Relaxed structures: Cmcm CrB(010) on R-3m KPrTe2(10-11)

9 cells of CrB(010) on 2 of KPrTe2(10-11), with [001] along [01-1-1]; the film is strained by +3.1% and −2.5% in the plane and −0.1% along its normal. The learned potential PET-MAD placed the film on the substrate, for up to three pairs of terminations. DFT then relaxed up to 6 Å on each side of the interface, with the rest of the substrate held and the rest of the film rigid, and the same atoms of each slab alone.

The interface (54 B, 54 Cr, 12 K, 12 Pr and 24 Te atoms), relaxed in r2SCAN+rVV10:
156
Lattice="-2.3131 8.2293 0 -9.2523 0 0 0 0 48" pbc="T T F"
K -6.96 4.508 6.748
Te -4.651 6.832 7.527
Te -9.231 6.886 7.501
Pr -9.276 0.272 8.734
Pr -4.61 0.327 8.795
Te -6.963 2.439 9.608
Te -2.297 2.383 9.662
K -9.286 4.927 10.532
K -4.592 4.911 10.541
Te -6.951 7.352 11.675
Te -2.308 7.361 11.661
Pr -6.939 1.189 12.639
Pr -2.313 1.189 12.639
Te -9.252 3.166 13.667
Te -4.626 3.166 13.667
K -6.939 5.629 14.615
K -2.313 5.629 14.615
Te -9.252 8.091 15.564
Te -4.626 8.091 15.564
Pr -9.252 1.839 16.592
Pr -4.626 1.839 16.592
Te -6.939 3.817 17.62
Te -2.313 3.817 17.62
K -9.252 6.279 18.569
K -4.626 6.279 18.569
Te -9.252 0.512 19.517
Te -4.626 0.512 19.517
Pr -6.939 2.489 20.545
Pr -2.313 2.489 20.545
Te -9.252 4.467 21.573
Te -4.626 4.467 21.573
K -6.939 6.929 22.522
K -2.313 6.929 22.522
Te -6.939 1.162 23.47
Te -2.313 1.162 23.47
Pr -9.252 3.139 24.498
Pr -4.626 3.139 24.498
Te -2.309 5.003 25.624
Te -6.909 4.935 25.848
K -4.47 7.49 26.139
K -9.414 7.5 26.419
Te -4.469 1.583 27.268
Te -9.429 1.688 27.37
Pr -2.534 3.677 28.687
K -6.565 6.89 28.66
Pr -6.878 2.759 28.841
Te -9.095 5.091 29.52
Te -3.425 6.743 29.5
Cr -4.495 5.012 31.344
Cr -0.137 0.374 31.4
Cr -6.551 1.289 31.437
Cr -3.739 2.2 31.375
Cr -10.115 3.2 31.395
Cr -7.396 4.117 31.438
Cr -1.671 5.897 31.382
Cr -5.205 7.712 31.45
Cr -8.145 6.777 31.469
B -4.747 0.376 31.825
B -5.549 3.16 31.783
B -2.721 4.042 31.832
B -1.908 1.342 31.853
B -8.352 2.218 31.853
B -6.295 5.904 31.897
B -9.904 7.726 31.922
B -9.163 4.984 32.097
B -3.45 6.795 32.059
B -7.978 0.873 32.947
B -5.138 1.784 32.899
B -2.318 2.688 32.896
B -5.903 4.505 32.905
B -3.094 5.392 32.942
B -6.68 7.28 32.937
B -8.742 3.57 32.984
B -9.532 6.372 33.007
B -3.852 8.209 32.962
Cr -3.344 0.874 33.597
Cr -0.523 1.776 33.594
Cr -6.931 2.692 33.591
Cr -4.119 3.591 33.57
Cr -1.325 4.494 33.606
Cr -7.681 5.446 33.613
Cr -4.905 6.331 33.602
Cr -2.056 7.275 33.614
Cr -8.476 8.194 33.608
Cr -7.969 0.866 35.211
Cr -5.141 1.78 35.194
Cr -2.321 2.688 35.202
Cr -8.744 3.606 35.218
Cr -5.911 4.52 35.203
Cr -3.093 5.431 35.213
Cr -9.51 6.35 35.227
Cr -6.683 7.267 35.21
Cr -3.862 8.178 35.211
B -3.345 0.863 35.831
B -0.518 1.777 35.831
B -6.943 2.691 35.831
B -4.116 3.606 35.831
B -1.289 4.52 35.831
B -7.714 5.434 35.831
B -4.887 6.349 35.831
B -2.06 7.263 35.831
B -8.485 8.178 35.831
B -0.132 0.406 36.854
B -6.558 1.32 36.854
B -3.731 2.235 36.854
B -0.903 3.149 36.854
B -7.329 4.063 36.854
B -4.501 4.978 36.854
B -1.674 5.892 36.854
B -8.1 6.806 36.854
B -5.273 7.721 36.854
Cr -4.757 0.407 37.465
Cr -1.93 1.322 37.465
Cr -8.355 2.236 37.465
Cr -5.528 3.15 37.465
Cr -2.701 4.065 37.465
Cr -9.126 4.979 37.465
Cr -6.299 5.894 37.465
Cr -3.472 6.808 37.465
Cr -9.897 7.722 37.465
Cr -0.131 0.406 39.077
Cr -6.557 1.32 39.077
Cr -3.73 2.234 39.077
Cr -0.902 3.149 39.077
Cr -7.328 4.063 39.077
Cr -4.501 4.977 39.077
Cr -1.674 5.892 39.077
Cr -8.099 6.806 39.077
Cr -5.272 7.721 39.077
B -4.759 0.405 39.714
B -1.932 1.32 39.714
B -8.357 2.234 39.714
B -5.53 3.148 39.714
B -2.703 4.063 39.714
B -9.129 4.977 39.714
B -6.301 5.892 39.714
B -3.474 6.806 39.714
B -9.899 7.72 39.714
B -7.971 0.863 40.803
B -5.144 1.778 40.803
B -2.317 2.692 40.803
B -8.742 3.607 40.803
B -5.915 4.521 40.803
B -3.088 5.435 40.803
B -9.513 6.35 40.803
B -6.686 7.264 40.803
B -3.859 8.178 40.803
Cr -3.346 0.865 41.223
Cr -0.519 1.779 41.223
Cr -6.944 2.693 41.223
Cr -4.117 3.608 41.223
Cr -1.29 4.522 41.223
Cr -7.715 5.436 41.223
Cr -4.888 6.351 41.223
Cr -2.061 7.265 41.223
Cr -8.486 8.18 41.223

The slab of R-3m KPrTe2(10-11) alone (12 K, 12 Pr and 24 Te atoms), relaxed in r2SCAN+rVV10:
48
Lattice="-2.3131 8.2293 0 -9.2523 0 0 0 0 38.4" pbc="T T F"
K -6.96 4.508 7.37
Te -4.651 6.832 8.149
Te -9.231 6.886 8.123
Pr -9.276 0.272 9.356
Pr -4.61 0.327 9.416
Te -6.963 2.439 10.23
Te -2.297 2.383 10.284
K -9.286 4.927 11.154
K -4.592 4.911 11.163
Te -6.951 7.352 12.297
Te -2.308 7.361 12.283
Pr -6.939 1.189 13.261
Pr -2.313 1.189 13.261
Te -9.252 3.166 14.289
Te -4.626 3.166 14.289
K -6.939 5.629 15.237
K -2.313 5.629 15.237
Te -9.252 8.091 16.186
Te -4.626 8.091 16.186
Pr -9.252 1.839 17.214
Pr -4.626 1.839 17.214
Te -6.939 3.817 18.242
Te -2.313 3.817 18.242
K -9.252 6.279 19.191
K -4.626 6.279 19.191
Te -9.252 0.512 20.139
Te -4.626 0.512 20.139
Pr -6.939 2.489 21.167
Pr -2.313 2.489 21.167
Te -9.252 4.467 22.195
Te -4.626 4.467 22.195
K -6.939 6.929 23.144
K -2.313 6.929 23.144
Te -6.939 1.162 24.092
Te -2.313 1.162 24.092
Pr -9.252 3.139 25.12
Pr -4.626 3.139 25.12
Te -6.933 5.195 26.056
Te -2.322 5.192 26.055
K -4.588 7.647 27.247
K -9.293 7.665 27.23
Te -9.272 1.942 28.087
Te -4.611 1.897 28.133
Pr -6.961 4.025 28.904
Pr -2.293 4.076 28.921
Te -4.641 5.636 30.222
Te -9.242 5.704 30.189
K -6.914 8.02 31.002

The strained slab of Cmcm CrB(010) alone (54 B and 54 Cr atoms), relaxed in r2SCAN+rVV10:
108
Lattice="-2.3131 8.2293 0 -9.2523 0 0 0 0 23.04" pbc="T T F"
Cr -0.121 0.399 6.647
Cr -6.546 1.314 6.647
Cr -3.719 2.228 6.647
Cr -0.892 3.143 6.647
Cr -7.317 4.057 6.647
Cr -4.49 4.971 6.647
Cr -1.663 5.886 6.647
Cr -8.088 6.8 6.647
Cr -5.261 7.714 6.647
B -4.747 0.399 7.031
B -1.92 1.314 7.031
B -8.345 2.228 7.032
B -5.518 3.142 7.031
B -2.691 4.057 7.032
B -9.116 4.971 7.031
B -6.289 5.886 7.031
B -3.462 6.8 7.031
B -9.887 7.714 7.032
B -7.96 0.857 8.123
B -5.133 1.771 8.123
B -2.306 2.685 8.123
B -8.731 3.6 8.123
B -5.904 4.514 8.123
B -3.077 5.428 8.123
B -9.502 6.343 8.123
B -6.675 7.257 8.123
B -3.848 8.171 8.123
Cr -3.334 0.856 8.784
Cr -0.507 1.771 8.784
Cr -6.932 2.685 8.784
Cr -4.105 3.599 8.784
Cr -1.278 4.514 8.784
Cr -7.703 5.428 8.784
Cr -4.876 6.343 8.784
Cr -2.049 7.257 8.784
Cr -8.474 8.171 8.784
Cr -7.96 0.857 10.389
Cr -5.133 1.771 10.389
Cr -2.305 2.685 10.389
Cr -8.731 3.6 10.389
Cr -5.904 4.514 10.389
Cr -3.076 5.428 10.389
Cr -9.502 6.343 10.389
Cr -6.675 7.257 10.389
Cr -3.848 8.171 10.389
B -3.334 0.856 11.011
B -0.506 1.771 11.011
B -6.932 2.685 11.011
B -4.105 3.599 11.011
B -1.278 4.514 11.011
B -7.703 5.428 11.011
B -4.876 6.343 11.011
B -2.049 7.257 11.011
B -8.474 8.171 11.011
B -0.121 0.399 12.034
B -6.546 1.314 12.034
B -3.719 2.228 12.034
B -0.892 3.142 12.034
B -7.317 4.057 12.034
B -4.49 4.971 12.034
B -1.663 5.886 12.034
B -8.088 6.8 12.034
B -5.261 7.714 12.034
Cr -4.746 0.401 12.644
Cr -1.919 1.315 12.644
Cr -8.344 2.23 12.644
Cr -5.517 3.144 12.644
Cr -2.69 4.058 12.644
Cr -9.115 4.973 12.644
Cr -6.288 5.887 12.644
Cr -3.461 6.801 12.644
Cr -9.886 7.716 12.644
Cr -0.12 0.399 14.256
Cr -6.545 1.314 14.256
Cr -3.718 2.228 14.256
Cr -0.891 3.142 14.256
Cr -7.316 4.057 14.256
Cr -4.489 4.971 14.256
Cr -1.662 5.886 14.256
Cr -8.088 6.8 14.256
Cr -5.261 7.714 14.256
B -4.748 0.399 14.894
B -1.921 1.313 14.894
B -8.346 2.228 14.894
B -5.519 3.142 14.894
B -2.692 4.056 14.894
B -9.117 4.971 14.894
B -6.29 5.885 14.894
B -3.463 6.8 14.894
B -9.888 7.714 14.894
B -7.96 0.857 15.983
B -5.133 1.771 15.983
B -2.306 2.686 15.983
B -8.731 3.6 15.983
B -5.904 4.514 15.983
B -3.077 5.429 15.983
B -9.502 6.343 15.983
B -6.675 7.258 15.983
B -3.848 8.172 15.983
Cr -3.334 0.858 16.402
Cr -0.507 1.773 16.402
Cr -6.933 2.687 16.402
Cr -4.106 3.601 16.402
Cr -1.278 4.516 16.402
Cr -7.704 5.43 16.402
Cr -4.877 6.344 16.402
Cr -2.049 7.259 16.402
Cr -8.475 8.173 16.402

The interface (54 B, 54 Cr, 12 K, 12 Pr and 24 Te atoms), relaxed in r2SCAN+rVV10:
156
Lattice="-2.3131 8.2293 0 -9.2523 0 0 0 0 48" pbc="T T F"
K -6.96 4.508 6.572
Te -9.231 6.886 7.325
Te -4.651 6.832 7.351
Pr -9.276 0.272 8.558
Pr -4.61 0.327 8.619
Te -6.963 2.439 9.432
Te -2.297 2.383 9.486
K -9.286 4.927 10.356
K -4.592 4.911 10.365
Te -6.951 7.352 11.499
Te -2.308 7.361 11.485
Pr -6.939 1.189 12.463
Pr -2.313 1.189 12.463
Te -9.252 3.166 13.491
Te -4.626 3.166 13.491
K -6.939 5.629 14.439
K -2.313 5.629 14.439
Te -9.252 8.091 15.388
Te -4.626 8.091 15.388
Pr -9.252 1.839 16.416
Pr -4.626 1.839 16.416
Te -6.939 3.817 17.444
Te -2.313 3.817 17.444
K -9.252 6.279 18.393
K -4.626 6.279 18.393
Te -9.252 0.512 19.341
Te -4.626 0.512 19.341
Pr -6.939 2.489 20.369
Pr -2.313 2.489 20.369
Te -9.252 4.467 21.397
Te -4.626 4.467 21.397
K -6.939 6.929 22.346
K -2.313 6.929 22.346
Te -6.939 1.162 23.294
Te -2.313 1.162 23.294
Pr -9.252 3.139 24.322
Pr -4.626 3.139 24.322
Te -2.313 4.904 25.55
Te -6.944 5.007 25.628
K -9.377 7.44 26.077
K -4.507 7.453 26.09
Te -4.668 1.66 27.041
Te -9.223 1.525 27.192
Pr -6.975 3.259 28.526
K -6.988 7.311 28.722
Pr -2.318 2.963 28.764
Te -9.462 5.304 29.118
Te -4.466 5.364 29.148
B -3.439 1.158 31.14
B -0.629 2.077 31.131
B -4.174 3.837 31.103
B -1.441 4.794 31.125
B -6.274 0.259 31.153
B -7.027 2.982 31.181
B -7.76 5.778 31.199
B -4.992 6.726 31.186
B -2.171 7.589 31.166
Cr -8.835 3.92 31.479
Cr -5.97 4.847 31.504
Cr -9.608 6.652 31.511
Cr -1.637 0.279 31.612
Cr -8.086 1.16 31.573
Cr -5.245 2.057 31.589
Cr -3.208 5.748 31.563
Cr -2.415 2.985 31.679
Cr -6.774 7.602 31.671
Cr -6.273 0.246 33.278
Cr -3.44 1.168 33.287
Cr -0.604 2.092 33.269
Cr -7.034 3.018 33.262
Cr -4.214 3.928 33.272
Cr -1.383 4.842 33.264
Cr -7.815 5.739 33.283
Cr -4.98 6.65 33.297
Cr -2.164 7.559 33.28
B -8.067 1.174 33.845
B -8.839 3.917 33.836
B -6.013 4.832 33.842
B -9.609 6.657 33.844
B -1.637 0.259 33.867
B -5.247 2.087 33.85
B -2.413 3.004 33.869
B -3.18 5.744 33.858
B -6.782 7.569 33.881
B -4.861 0.719 34.897
B -2.022 1.632 34.898
B -8.448 2.55 34.879
B -5.629 3.46 34.884
B -2.795 4.375 34.892
B -9.224 5.286 34.881
B -6.401 6.193 34.899
B -3.566 7.115 34.901
B -9.996 8.03 34.884
Cr -0.224 0.719 35.515
Cr -6.657 1.63 35.511
Cr -3.83 2.544 35.513
Cr -0.994 3.459 35.509
Cr -7.427 4.37 35.514
Cr -4.597 5.286 35.514
Cr -1.766 6.203 35.515
Cr -8.201 7.116 35.517
Cr -5.37 8.033 35.519
Cr -4.855 0.716 37.138
Cr -2.027 1.63 37.138
Cr -8.453 2.545 37.138
Cr -5.626 3.459 37.138
Cr -2.799 4.373 37.138
Cr -9.224 5.288 37.138
Cr -6.397 6.202 37.138
Cr -3.57 7.117 37.138
Cr -9.995 8.031 37.138
B -0.229 0.716 37.747
B -6.654 1.63 37.747
B -3.827 2.545 37.747
B -1 3.459 37.747
B -7.425 4.373 37.747
B -4.598 5.288 37.747
B -1.771 6.202 37.747
B -8.196 7.116 37.747
B -5.369 8.031 37.747
B -6.269 0.258 38.809
B -3.442 1.173 38.809
B -0.615 2.087 38.809
B -7.04 3.002 38.809
B -4.213 3.916 38.809
B -1.386 4.83 38.809
B -7.811 5.745 38.809
B -4.984 6.659 38.809
B -2.157 7.573 38.809
Cr -1.642 0.259 39.352
Cr -8.067 1.173 39.352
Cr -5.24 2.087 39.352
Cr -2.413 3.002 39.352
Cr -8.838 3.916 39.352
Cr -6.011 4.83 39.352
Cr -3.184 5.745 39.352
Cr -9.609 6.659 39.352
Cr -6.782 7.573 39.352
Cr -6.268 0.259 41.083
Cr -3.441 1.174 41.083
Cr -0.613 2.088 41.083
Cr -7.039 3.002 41.083
Cr -4.212 3.917 41.083
Cr -1.384 4.831 41.083
Cr -7.81 5.746 41.083
Cr -4.982 6.66 41.083
Cr -2.155 7.574 41.083
B -1.642 0.258 41.43
B -8.067 1.173 41.43
B -5.24 2.087 41.43
B -2.413 3.001 41.43
B -8.838 3.916 41.43
B -6.011 4.83 41.43
B -3.184 5.745 41.43
B -9.609 6.659 41.43
B -6.782 7.573 41.43

The strained slab of Cmcm CrB(010) alone (54 B and 54 Cr atoms), relaxed in r2SCAN+rVV10:
108
Lattice="-2.3131 8.2293 0 -9.2523 0 0 0 0 24" pbc="T T F"
B -6.268 0.268 6.84
B -3.441 1.182 6.84
B -0.614 2.096 6.84
B -7.039 3.011 6.84
B -4.212 3.925 6.84
B -1.385 4.839 6.84
B -7.81 5.754 6.84
B -4.983 6.668 6.84
B -2.156 7.583 6.84
Cr -1.641 0.268 7.26
Cr -8.067 1.182 7.26
Cr -5.239 2.096 7.26
Cr -2.412 3.011 7.26
Cr -8.838 3.925 7.26
Cr -6.01 4.839 7.26
Cr -3.183 5.754 7.26
Cr -9.609 6.668 7.26
Cr -6.782 7.583 7.26
Cr -6.267 0.268 8.95
Cr -3.44 1.182 8.95
Cr -0.613 2.096 8.95
Cr -7.038 3.011 8.95
Cr -4.211 3.925 8.95
Cr -1.384 4.84 8.95
Cr -7.809 5.754 8.95
Cr -4.982 6.668 8.95
Cr -2.155 7.583 8.95
B -1.641 0.268 9.533
B -8.066 1.182 9.533
B -5.239 2.096 9.533
B -2.412 3.011 9.533
B -8.838 3.925 9.533
B -6.01 4.839 9.533
B -3.183 5.754 9.533
B -9.609 6.668 9.533
B -6.782 7.583 9.533
B -4.854 0.725 10.567
B -2.027 1.639 10.567
B -8.452 2.554 10.567
B -5.625 3.468 10.567
B -2.798 4.382 10.567
B -9.223 5.297 10.567
B -6.396 6.211 10.567
B -3.569 7.125 10.567
B -9.994 8.04 10.567
Cr -0.228 0.725 11.186
Cr -6.653 1.639 11.186
Cr -3.826 2.554 11.186
Cr -0.999 3.468 11.186
Cr -7.424 4.382 11.186
Cr -4.597 5.297 11.186
Cr -1.77 6.211 11.186
Cr -8.195 7.126 11.186
Cr -5.368 8.04 11.186
Cr -4.854 0.725 12.812
Cr -2.026 1.639 12.812
Cr -8.452 2.554 12.812
Cr -5.625 3.468 12.812
Cr -2.797 4.382 12.812
Cr -9.223 5.297 12.812
Cr -6.396 6.211 12.812
Cr -3.568 7.126 12.812
Cr -9.994 8.04 12.812
B -0.228 0.725 13.421
B -6.653 1.639 13.421
B -3.826 2.554 13.421
B -0.999 3.468 13.421
B -7.424 4.382 13.421
B -4.597 5.297 13.421
B -1.77 6.211 13.421
B -8.195 7.125 13.421
B -5.368 8.04 13.421
B -6.268 0.267 14.483
B -3.441 1.182 14.483
B -0.614 2.096 14.483
B -7.039 3.01 14.483
B -4.212 3.925 14.483
B -1.385 4.839 14.483
B -7.81 5.754 14.483
B -4.983 6.668 14.483
B -2.156 7.582 14.483
Cr -1.641 0.267 15.026
Cr -8.066 1.182 15.026
Cr -5.239 2.096 15.026
Cr -2.412 3.011 15.026
Cr -8.837 3.925 15.026
Cr -6.01 4.839 15.026
Cr -3.183 5.754 15.026
Cr -9.608 6.668 15.026
Cr -6.781 7.582 15.026
Cr -6.266 0.268 16.757
Cr -3.439 1.183 16.757
Cr -0.612 2.097 16.757
Cr -7.037 3.011 16.757
Cr -4.21 3.926 16.757
Cr -1.383 4.84 16.757
Cr -7.809 5.755 16.757
Cr -4.981 6.669 16.757
Cr -2.154 7.583 16.757
B -1.641 0.267 17.104
B -8.066 1.182 17.104
B -5.239 2.096 17.104
B -2.412 3.01 17.104
B -8.837 3.925 17.104
B -6.01 4.839 17.104
B -3.183 5.753 17.104
B -9.608 6.668 17.104
B -6.781 7.582 17.104
